Relaxed structures: amorphous Sn56Si23In21 oxide

A learned potential made each cell by melting and quenching, and DFT then relaxed it at 0 K.

A cell of the glass, with its volume free (In8O68Si8Sn20), relaxed in r2SCAN+rVV10:
104
Lattice="11.2077 0 0 0 11.2077 0 0 0 11.2077" pbc="T T T"
O 3.595 8.696 0.026
Sn 8.854 4.425 0.198
O 2.237 6.17 0.203
O 0.568 8.921 0.286
O 2.482 3.522 0.443
O 6.84 3.939 0.424
O 8.272 8.167 0.484
O 2.557 0.184 0.605
O 11.149 0.504 0.686
O 9.471 2.86 1.171
Sn 4.187 10.246 1.187
Si 1.289 0.414 1.57
O 7.465 0.542 1.624
O 5.78 9.073 1.654
Sn 9.447 1.046 1.814
In 3.393 2.541 1.947
Sn 7.692 9.477 1.923
O 8.179 5.431 1.981
O 9.55 10.181 2.091
In 11.105 8.736 2.217
O 4.439 0.576 2.423
O 1.472 1.782 2.434
O 5.336 2.849 2.412
Sn 6.611 4.306 2.613
O 10.117 7.098 2.802
O 1.115 10.518 2.765
O 3.584 9.187 2.895
Si 8.641 6.609 3.085
O 7.53 7.791 3.114
Sn 6.235 1.135 3.236
O 5.332 5.648 3.245
In 5.15 7.705 3.18
O 10.167 1.716 3.649
O 7.578 2.801 3.595
O 2.514 3.617 3.76
O 7.308 10.486 3.781
O 1.233 8.228 3.899
Sn 0.692 2.787 4.072
O 3.135 6.509 4.238
Sn 2.337 9.893 4.263
O 8.524 5.763 4.483
O 0.681 5.782 4.823
Si 1.698 7.009 4.852
O 5.371 0.861 5.046
Sn 3.723 4.76 4.971
O 5.239 3.618 5.127
O 10.406 3.821 5.081
O 5.47 8.399 5.09
O 9.814 10.562 5.06
Sn 8.826 2.631 5.235
Si 8.227 10.643 5.17
O 7.857 0.981 5.553
O 1.069 1.692 5.686
Sn 10.103 5.796 5.687
O 1.075 10.067 5.809
O 3.588 10.276 5.802
O 10.251 7.697 6.146
Sn 5.572 10.365 6.175
O 7.476 9.715 6.258
O 2.05 7.532 6.389
Sn 10.962 0.197 6.496
O 7.616 3.491 6.615
O 2.37 4.43 6.565
Sn 5.937 7.312 6.649
In 5.738 2.375 6.652
O 4.495 5.937 6.735
O 9.807 1.821 7.133
O 7.542 6.438 7.173
In 1.934 2.514 7.536
In 2.347 9.915 7.465
O 9.866 5.17 7.592
O 5.257 8.908 7.628
O 5.986 0.535 7.739
Sn 2.699 6.102 7.738
O 3.918 2.141 7.925
O 10.225 10.155 7.908
Sn 10.618 8.203 7.971
O 1.189 0.522 8.077
Sn 7.907 4.774 8.187
Si 9.963 2.227 8.742
O 0.796 6.727 8.675
O 0.254 2.953 8.771
O 6.231 3.912 8.936
O 3.384 7.51 9.011
O 1.098 9.138 9.003
O 3.603 10.451 8.965
Sn 4.745 0.861 9.295
O 2.376 4.686 9.25
In 0.038 4.922 9.328
O 9.243 8.021 9.316
O 8.965 3.411 9.353
Sn 4.865 8.902 9.632
O 9.783 0.994 9.725
O 6.499 7.832 9.724
In 0.037 10.796 9.828
O 8.054 5.847 10.07
Si 8.013 7.531 10.23
Si 5.674 3.762 10.459
Sn 1.884 7.856 10.457
O 5.013 2.281 10.646
O 5.397 10.664 10.69
Si 2.918 4.817 10.83
O 4.559 4.91 10.79
O 10.577 5.286 11.168

A cell of the glass, with its volume free (In6O63Si8Sn19), relaxed in r2SCAN+rVV10:
96
Lattice="10.5726 0 0 0 10.5726 0 0 0 10.5726" pbc="T T T"
O 6.039 10.097 0.042
O 7.202 5.861 0.133
O 1.376 3.233 0.164
Sn 2.364 8.619 0.199
O 2.408 6.639 0.354
O 8.562 3.647 0.49
O 4.95 7.185 0.532
In 0.801 5.19 0.577
Sn 9.304 8.2 0.763
O 4.23 4.484 0.85
O 3.657 9.984 0.864
Si 6.365 6.785 1.159
O 7.302 8.136 1.195
O 0.688 8.529 1.192
O 9.695 6.205 1.415
In 0.912 2.264 2.023
O 5.483 1.337 2.143
O 2.998 2.393 2.083
Sn 8.366 4.771 2.125
In 6.766 9.951 2.052
Si 3.525 3.961 2.191
O 1.523 0.331 2.359
O 2.049 4.837 2.421
O 9.173 9.359 2.404
Sn 3.635 0.516 2.609
O 6.678 5.995 2.565
O 10.015 3.56 2.675
O 7.181 3.427 3.017
Sn 0.482 9.332 3.137
Si 6.55 1.977 3.17
O 5.031 9.568 3.215
O 7.703 0.784 3.258
O 2.393 8.556 3.303
O 4.465 3.857 3.455
O 3.944 6.543 3.485
Sn 1.964 6.436 3.79
O 0.18 7.419 3.928
O 8.903 5.286 4.242
In 5.474 5.325 4.387
O 1.074 2.427 4.469
Sn 4.122 8.318 4.472
O 3.378 0.53 4.665
O 5.928 1.989 4.71
Sn 10.144 3.712 4.701
O 0.095 10.459 4.749
O 1.057 5.184 5.111
In 8.637 0.119 5.206
O 5.755 7.309 5.191
O 8.508 8.519 5.198
O 8.474 2.275 5.419
Sn 9.524 6.787 5.434
Sn 1.65 0.949 5.707
Si 6.963 2.769 5.73
O 2.655 7.282 5.685
O 6.735 4.359 5.848
O 6.598 10.255 5.893
O 4.174 4.666 6.141
O 4.228 9.225 6.35
Sn 6.907 8.311 6.418
Sn 4.858 0.631 6.462
O 9.844 4.126 6.644
In 2.319 5.189 6.842
O 7.99 6.551 6.85
O 0.145 1.528 7.027
O 0.144 7.118 7.016
O 1.407 9.853 6.979
O 3.148 1.516 7.11
O 6.125 2.263 7.093
Sn 2.708 8.408 7.418
O 8.792 10.324 7.491
Si 10.493 3.05 7.631
Sn 5.427 4.153 7.598
O 1.477 3.491 7.859
O 2.943 6.617 8.272
O 5.429 0.031 8.358
O 6.9 8.356 8.429
O 5.507 5.979 8.481
Sn 10.569 10.399 8.457
O 7.385 4.172 8.647
Si 0.078 7.015 8.626
Sn 7.478 6.313 8.793
O 9.645 2.79 8.946
O 3.821 3.986 8.853
Sn 7.381 10.337 9.048
O 0.524 5.585 9.134
O 0.944 8.391 9.063
Sn 2.518 2.338 9.231
O 3.538 9.197 9.198
O 9.209 7.28 9.394
O 1.323 0.693 9.596
O 7.416 1.668 9.634
Si 8.183 3.064 9.626
Sn 3.998 5.801 9.944
Si 4.57 10.45 9.873
O 4.054 1.413 9.98
O 9.153 9.863 10.056

A cell of the glass, with its volume free (In8O66Si8Sn19), relaxed in r2SCAN+rVV10:
101
Lattice="10.9989 0 0 0 10.9989 0 0 0 10.9989" pbc="T T T"
O 5.058 5.86 0.123
O 2.783 2.297 0.166
In 0.213 6.36 0.299
In 8.005 6.861 0.338
O 6.631 9.216 0.453
O 9.272 10.337 0.45
Sn 0.671 2.763 0.777
Sn 7.675 3.014 0.797
O 4.14 8.216 0.869
O 5.696 3.115 1.107
O 0.578 9.257 1.116
O 0.587 0.822 1.435
O 9.644 2.499 1.373
Si 5.621 8.443 1.449
Sn 2.272 10.652 1.386
O 7.547 0.94 1.46
O 0.028 4.655 1.579
O 1.795 6.846 1.634
O 9.535 6.835 1.716
O 3.567 4.733 1.798
Sn 9.549 0.609 1.943
Sn 3.857 2.658 1.939
O 6.544 7.092 1.884
In 5.655 5.055 2.127
O 3.763 0.674 2.34
O 7.801 4.358 2.308
O 1.797 2.993 2.475
Sn 1.788 5.025 2.639
O 5.574 9.104 2.942
In 0.716 8.279 2.95
Sn 9.386 5.313 3.119
O 2.383 9.558 3.066
O 9.902 10.293 3.364
O 4.914 3.261 3.545
O 0.249 6.277 3.741
O 4.95 6.272 3.867
In 4.132 10.247 4.002
O 10.21 3.896 4.288
O 7.75 5.973 4.306
Sn 6.407 7.699 4.359
O 8.063 8.732 4.402
O 2.565 5.132 4.496
Si 8.866 10.076 4.637
O 7.929 0.418 4.689
Si 4.041 5.601 5.05
O 0.751 8.489 5.076
O 2.8 2.37 5.155
O 5.081 0.496 5.324
Sn 4.715 2.497 5.37
O 6.919 2.87 5.441
O 4.982 8.798 5.389
In 1.291 6.511 5.576
Si 7.877 1.581 5.819
O 1.254 0.012 5.926
Si 9.988 3.634 5.879
O 4.944 4.531 5.882
O 9.373 2.13 6.026
Sn 7.125 4.936 6.008
O 9.783 10.017 5.965
O 3.395 6.715 6.08
Si 0.377 9.719 6.118
O 6.321 6.755 6.301
O 9.055 4.799 6.475
In 1.674 1.875 6.713
O 0.314 3.537 6.825
O 7.304 1.003 7.228
Sn 4.728 7.792 7.173
In 5.278 10.834 7.35
O 4.803 1.998 7.459
O 0.813 6.143 7.465
O 8.909 7.868 7.608
O 0.687 9.002 7.581
O 6.34 8.984 7.696
O 3.703 9.425 7.791
O 6.874 4.296 7.94
O 2.51 3.494 8.127
O 2.485 0.788 8.366
Sn 10.64 7.453 8.441
Si 7.683 8.488 8.485
Sn 6.536 2.347 8.588
Sn 0.874 4.463 8.743
O 4.474 6.574 8.756
Sn 2.155 9.862 9.043
O 8.177 9.822 9.236
Sn 3.518 2.243 9.301
O 5.689 0.579 9.445
Sn 5.984 5.342 9.46
O 10.357 5.71 9.48
O 7.196 7.209 9.455
O 5.126 3.43 9.604
O 1.891 7.928 9.736
O 0.346 10.429 9.759
O 0.222 2.971 9.892
O 7.879 1.95 10.039
O 10.076 8.089 10.341
O 1.934 5.311 10.357
Sn 7.278 10.928 10.63
O 7.566 4.833 10.701
Sn 3.313 6.785 10.687
O 3.122 10.5 10.664
Si 10.577 9.579 10.849

A cell of the glass, with its volume free (In8O68Si8Sn20), relaxed in r2SCAN+rVV10:
104
Lattice="10.9523 0 0 0 10.9523 0 0 0 10.9523" pbc="T T T"
O 8.899 3.486 0.035
O 5.778 3.967 0.104
Sn 1.339 1.262 0.181
In 2.32 6.361 0.163
O 8.56 0.678 0.273
In 6.795 10.343 0.307
O 8.554 6.049 0.492
O 10.409 8.47 0.556
O 10.926 0.085 1.238
Sn 7.388 4.505 1.293
In 5.112 2.318 1.429
O 0.504 2.711 1.422
O 7.436 8.639 1.394
Sn 3.559 10.258 1.356
O 5.339 0.307 1.508
O 2.866 1.416 1.663
O 7.141 2.55 1.848
Sn 9.232 7.539 1.797
In 9.335 2.281 1.895
O 5.976 5.83 2.103
O 2.521 6.27 2.181
O 3.871 3.767 2.277
O 4.426 8.607 2.275
O 1.944 9.288 2.403
O 10.816 6.654 2.639
Sn 2.031 3.04 2.742
O 8.916 4.303 2.675
Sn 6.188 7.825 2.734
Sn 0.259 10.196 2.984
Si 1.23 6.099 3.235
O 9.659 9.055 3.295
O 7.969 7.072 3.405
O 10.01 1.024 3.48
O 1.052 4.521 3.569
Sn 4.745 5.063 3.584
O 3.635 10.634 3.802
In 3.187 8.346 3.967
O 6.418 4.025 4.07
O 6.741 9.37 4.111
O 5.477 1.495 4.322
O 1.935 1.891 4.319
O 5.02 6.934 4.311
In 8.443 5.231 4.454
O 1.83 6.918 4.572
Si 2.48 0.454 4.708
O 7.989 2.077 4.699
O 1.173 10.407 4.828
Si 9.256 1.148 4.92
Si 6.472 2.624 4.893
O 3.554 4.411 4.948
Sn 8.596 8.686 5.002
Sn 5.366 10.572 5.025
O 9.438 6.877 5.359
O 8.885 10.645 5.492
O 4.444 8.896 5.729
O 3.38 0.51 6.07
O 10.323 1.598 6.084
O 9.03 4.078 6.121
O 6.888 5.877 6.051
O 0.559 5.279 6.282
O 6.167 3.023 6.449
In 2.617 5.499 6.386
Sn 5.585 7.365 6.531
O 10.215 8.875 6.57
O 7.336 8.54 6.661
O 6.197 0.179 6.791
In 0.057 3.397 6.909
Sn 10.562 6.884 6.981
Sn 10.608 10.725 7.182
Sn 7.653 4.593 7.422
O 4.278 6.196 7.493
Si 2.816 0.263 7.599
O 1.297 0.828 7.578
O 2.122 3.651 7.563
O 1.416 7.321 7.732
O 2.691 9.616 7.791
Sn 5.684 1.789 8.047
O 8.916 0.283 8.147
Sn 7.202 9.918 8.153
O 9.315 6.004 8.285
O 5.456 8.497 8.446
O 3.903 0.971 8.502
O 7.401 2.849 8.595
Si 1.738 8.632 8.635
O 4.537 3.394 8.65
O 10.083 3.437 8.771
O 6.866 5.624 8.887
Si 2.884 3.522 8.972
O 0.328 9.402 8.964
O 6.503 0.475 9.376
Sn 8.904 1.919 9.552
Sn 5.122 5.169 9.56
O 3.098 4.986 9.743
O 10.723 0.942 9.818
O 2.808 8.067 9.779
Si 4.534 8.254 9.789
O 8.175 9.271 9.792
Sn 9.794 5.114 10.048
O 2.249 2.604 10.065
O 0.531 5.918 10.351
Sn 9.967 10.078 10.518
O 4.778 6.854 10.58
O 4.849 9.481 10.75
O 2.351 10.555 10.742

A cell of the glass, with its volume free (In6O63Si8Sn19), relaxed in r2SCAN+rVV10:
96
Lattice="10.6908 0 0 0 10.6908 0 0 0 10.6908" pbc="T T T"
O 5.562 5.352 0.194
In 2.669 0.958 0.305
Sn 3.905 6.625 0.313
O 7.509 9.828 0.28
O 3.234 3.251 0.402
Sn 0.422 6.833 0.516
O 10.196 8.695 0.482
O 4.942 1.301 0.556
O 8.928 2.881 1.03
O 10.069 5.318 1.332
O 7.512 6.921 1.26
O 10.222 0.574 1.476
In 7.711 4.785 1.514
O 6.263 3.229 1.599
O 2.974 5.483 1.672
O 4.536 7.771 1.794
O 5.57 9.997 1.81
O 2.205 10.256 1.826
Si 2.776 3.914 1.886
Si 9.249 1.706 2.123
O 1.237 3.553 2.156
Sn 0.194 9.535 2.218
O 1.042 7.655 2.337
In 7.209 8.69 2.263
Sn 5.854 1.405 2.435
O 7.831 1.005 2.725
Sn 3.736 9.262 2.817
O 3.681 3.021 2.899
O 9.041 9.215 3.056
Sn 10.491 4.309 3.293
O 9.959 2.334 3.42
O 8.375 4.49 3.417
O 4.388 0.416 3.6
O 10.183 6.286 4.072
O 0.634 9.402 4.234
O 5.805 2.411 4.293
O 6.574 9.343 4.285
O 3.055 8.265 4.366
Sn 1.261 7.318 4.468
O 1.838 1.095 4.62
Sn 3.596 1.941 4.581
O 1.977 5.372 4.555
In 8.461 10.463 4.634
O 7.038 6.782 4.672
Sn 8.539 5.546 5.1
Si 1.002 10.604 5.297
O 10.157 4.063 5.379
Si 6.828 8.194 5.447
O 10.192 0.542 5.549
Si 6.691 2.609 5.63
O 8.001 1.642 5.711
O 3.186 3.288 5.885
Si 2.791 4.854 5.862
O 8.327 8.696 5.985
O 7.247 4.092 6.052
O 4.089 5.765 6.125
Sn 9.884 2.388 6.353
O 0.635 7.267 6.506
O 5.724 8.235 6.611
O 1.576 9.858 6.552
O 5.655 2.238 6.776
O 8.738 5.999 7.036
O 3.898 0.497 7.085
O 1.834 4.86 7.237
Sn 9.539 7.827 7.437
O 0.728 1.821 7.536
Sn 4.737 6.856 7.615
O 3.056 7.965 7.811
Si 4.996 1.364 7.938
O 9.989 9.652 8.032
O 9.338 3.345 8.086
Sn 7.674 4.43 8.107
Sn 2.755 9.91 8.075
O 6.347 5.923 8.272
Sn 1.629 6.571 8.375
O 6.02 0.387 8.716
O 4.06 2.357 8.909
In 2.418 3.669 8.918
Si 0.359 1.18 8.99
O 3.59 5.697 9.035
O 8.087 8.11 8.971
O 6.598 3.091 9.105
O 10.546 7.081 9.102
O 1.385 10.658 9.374
O 9.543 0.995 9.519
O 1.063 5.012 9.83
O 5.308 7.941 9.804
Sn 9.112 9.731 9.797
O 3.677 10.097 9.894
O 1.048 2.32 10.017
O 8.284 5.133 9.988
Sn 7.011 6.801 10.01
In 10.085 3.821 10.269
O 2.146 7.448 10.369
Sn 5.602 10.041 10.369
Sn 5.282 3.284 10.527

A cell of the glass, with its volume free (In8O66Si8Sn19), relaxed in r2SCAN+rVV10:
101
Lattice="10.906 0 0 0 10.906 0 0 0 10.906" pbc="T T T"
In 2.767 7.978 0.381
O 4.584 4.561 0.562
Sn 2.599 4.763 0.682
O 0.618 1.612 0.824
O 5.772 10.132 0.772
O 0.684 8.4 0.854
O 9.394 10.425 0.997
O 0.562 4.933 1.056
Sn 6.37 8.214 1.108
O 2.942 9.908 1.096
Si 4.32 10.763 1.061
In 0.859 10.48 1.347
Sn 10.386 3.218 1.424
Sn 10.657 6.735 1.478
O 8.519 2.701 1.741
O 3.037 6.449 1.823
O 2.68 3.488 2.237
O 9.123 5.855 2.307
O 8.092 8.592 2.313
O 6.444 6.467 2.391
Si 8.832 10.045 2.51
O 4.398 0.479 2.577
O 4.985 8.573 2.678
Sn 4.544 6.608 3.089
O 7.717 0.101 3.177
O 1.723 0.265 3.237
O 0.757 6.829 3.234
O 10.306 10.08 3.173
O 10.595 3.314 3.397
Sn 8.083 6.871 3.636
In 8.397 2.189 3.667
Si 3.351 3.588 3.674
Si 3.227 0.581 3.799
O 4.553 4.702 3.909
In 5.903 10.005 3.968
O 3.646 2.096 4.237
Si 0.272 7.413 4.636
O 9.612 7.806 4.555
O 6.838 8.168 4.691
O 3.72 10.224 4.738
O 2.269 4.194 4.797
O 3.518 7.054 4.8
Sn 0.271 10.679 4.897
O 9.828 1.363 4.999
Sn 0.68 2.894 5.021
O 1.234 8.749 5.02
O 8.075 5.476 5.147
O 7.5 2.787 5.386
O 6.061 0.349 5.537
O 1.532 1.211 5.579
O 0.419 6.369 5.919
Sn 3.094 8.739 5.997
Sn 3.586 5.44 6.076
Sn 6.599 4.304 6.252
O 5.67 6.096 6.281
O 10.361 3.624 6.358
Sn 9.585 5.478 6.547
O 10.188 10.045 6.471
O 4.658 3.735 6.576
Sn 6.846 7.895 6.649
In 9.04 1.994 6.923
O 4.896 8.61 6.99
Si 6.426 0.127 7.066
O 8.77 7.271 7.157
O 7.346 9.729 7.302
O 2.197 9.991 7.319
O 2.218 4.718 7.433
O 2.923 7.127 7.352
O 8.097 4.324 7.641
O 7.241 1.398 7.741
O 5.118 0.226 8.15
Sn 0.258 10.114 8.15
O 10.565 1.267 8.239
Sn 1.286 6.349 8.327
O 2.482 1.66 8.37
In 3.541 3.417 8.414
O 10.422 5.434 8.394
O 6.768 7.405 8.625
O 0.2 8.075 8.564
Sn 4.767 7.504 8.837
Sn 3.235 10.802 8.905
O 4.69 5.493 8.964
Sn 8.971 7.846 9.086
O 9.455 9.845 9.294
O 5.422 3.207 9.378
O 3.492 8.913 9.479
In 6.078 1.333 9.711
Sn 0.829 2.018 9.702
In 8.852 4.718 9.702
O 1.298 10.758 9.839
O 2.161 3.508 10.084
O 2.173 6.305 10.139
Si 5.519 4.678 10.171
O 10.088 3.203 10.283
O 7.825 0.82 10.42
O 7.029 5.045 10.479
Si 8.499 10.318 10.533
O 4.149 0.84 10.639
O 9.447 6.633 10.585
O 7.715 8.862 10.582
O 4.975 7.395 10.898
